Relaxed surfaces of HgBe7Zn2Te10 (C2)

Miller indices refer to the conventional cell with roughly a = 13.0 Å, b = 5.8 Å, c = 13.0 Å, beta = 90.1°. A slab's termination, or an adsorbate's site, needn't be the most stable one. Unless it was free, the lattice is the bulk crystal's, which may come from another functional.

A (112) slab (21 Be, 3 Hg, 30 Te and 6 Zn atoms), relaxed in r2SCAN+rVV10 with the first 20 atoms held:
60
Lattice="7.1083 0 0 -2.3133 16.7823 0 0 0 24.7984" pbc="T T F"
Te -1.051 15.875 11.245
Te 6.004 5.837 11.35
Be -1.152 13.428 11.448
Be 5.925 3.361 11.475
Be 1.221 6.709 11.458
Te 1.3 9.162 11.489
Be 3.583 10.061 11.463
Te 3.639 12.548 11.536
Be 1.239 16.757 11.455
Te 3.655 2.433 11.691
Te 0.044 2.747 13.52
Te 2.295 5.838 13.518
Zn 4.769 6.663 13.491
Te 4.662 9.263 13.517
Zn 0.016 10.105 13.547
Te 0.044 12.71 13.506
Be 2.394 13.388 13.478
Te 2.184 15.82 13.525
Hg 4.784 16.767 13.529
Be 2.395 3.386 13.553
Te 3.723 2.379 6.87
Te 1.265 9.197 7.075
Te 3.633 12.53 7.133
Te 5.908 5.89 7.336
Te -1.176 15.99 7.268
Be 3.279 0.213 7.812
Be 5.608 3.529 7.823
Be 3.296 10.243 7.83
Be 0.908 6.96 7.868
Be -1.482 13.663 7.855
Hg 2.518 3.232 9.242
Zn 0.087 9.993 9.286
Zn 2.466 13.398 9.325
Be 4.788 16.755 9.311
Te 2.439 6.029 9.441
Be 4.793 6.719 9.37
Te 4.705 9.181 9.448
Te -0.037 12.605 9.425
Te 2.449 16.03 9.435
Te -0.163 2.414 9.453
Te 3.647 2.475 15.446
Te 3.682 12.516 15.357
Be 3.563 -0.001 15.637
Be 5.969 3.34 15.594
Te 6.049 5.79 15.602
Be 1.23 6.683 15.638
Be 3.585 10.077 15.584
Be -1.135 13.362 15.616
Te 1.268 9.175 15.664
Te -1.025 15.835 15.842
Be 6.808 0.25 17.111
Zn 2.067 3.573 17.128
Be -0.318 10.238 17.074
Zn 4.416 6.972 17.16
Hg 2.057 13.678 17.242
Te -0.183 2.525 17.692
Te 4.663 9.442 17.688
Te 2.156 6.019 17.811
Te -0.327 12.482 17.761
Te 2.358 16.323 17.776
